Relaxed structures: In0.8125Al0.1875As/InAs on In0.8125Al0.1875As(001)

Each layer is strained to the substrate's lattice, and an alloy is one quasirandom cell.

A superlattice of the two layers (Al5As48In43), relaxed in r2SCAN:
96
Lattice="8.4952 0 0 0 8.4952 0 0 0 36.5312" pbc="T T T"
Al 4.27 4.27 0.734
In 8.468 4.269 0.736
In 4.271 8.473 0.735
In 8.464 8.473 0.785
As 2.225 4.253 2.117
As 6.266 4.353 2.219
As 2.143 0 2.252
As 6.342 8.391 2.353
In 2.169 2.168 3.717
In 6.331 2.163 3.72
In 2.163 6.331 3.725
Al 6.332 6.332 3.73
As 8.396 6.355 5.107
As 0.004 2.131 5.192
As 4.348 6.266 5.229
As 4.248 2.225 5.316
Al 4.264 4.264 6.699
In 8.481 4.265 6.698
In 4.262 8.473 6.702
In 8.478 8.471 6.697
As 6.267 4.247 8.135
As 2.229 4.26 8.11
As 2.133 8.488 8.231
As 6.361 0.001 8.259
In 2.168 2.167 9.733
In 6.332 2.166 9.738
In 2.167 6.333 9.728
In 6.33 6.33 9.732
As 8.489 2.145 11.228
As 0.001 6.349 11.2
As 4.248 6.268 11.336
As 4.26 2.23 11.361
In 8.47 8.479 12.732
Al 4.265 4.265 12.781
In 8.475 4.263 12.776
In 4.266 8.482 12.774
As 2.109 0.003 14.25
As 2.223 4.249 14.171
As 6.27 4.348 14.257
As 6.379 8.397 14.337
In 2.141 2.148 15.746
In 6.354 2.144 15.74
In 2.138 6.351 15.746
Al 6.354 6.353 15.735
As 8.389 6.348 17.157
As 4.353 6.371 17.193
As 4.25 2.125 17.296
As 8.493 2.144 17.258
In 8.473 8.467 18.74
In 4.268 4.276 18.793
In 8.472 4.274 18.782
In 4.268 8.467 18.787
As 2.119 4.271 20.306
As 2.111 8.47 20.289
As 6.384 8.489 20.337
As 6.374 4.253 20.354
In 2.12 2.119 21.828
In 6.376 2.119 21.879
In 2.119 6.375 21.875
In 6.375 6.376 21.892
As 0.014 2.123 23.408
As 4.234 2.121 23.401
As 0.005 6.372 23.43
As 4.242 6.373 23.422
In 0.005 0.005 24.965
In 4.244 0.005 24.961
In 0.005 4.242 24.964
In 4.244 4.243 24.96
As 2.124 0.001 26.511
As 6.371 0.002 26.505
As 2.123 4.247 26.515
As 6.372 4.246 26.508
In 2.121 2.121 28.057
In 6.375 2.121 28.056
In 2.121 6.374 28.058
In 6.375 6.374 28.057
As 0.001 2.112 29.608
As 4.247 2.122 29.594
As 0.002 6.383 29.614
As 4.246 6.373 29.6
In 4.243 0.004 31.145
In 0.005 4.244 31.14
In 4.243 4.243 31.137
In 0.005 0.004 31.183
As 2.145 0.014 32.726
As 6.351 0.005 32.707
As 2.125 4.233 32.69
As 6.371 4.242 32.669
In 6.351 2.14 34.239
In 2.146 6.355 34.233
In 6.35 6.355 34.222
In 2.147 2.14 34.286
As 8.491 6.385 35.73
As 8.473 2.11 35.779
As 4.254 6.267 35.81
As 4.274 2.226 35.859
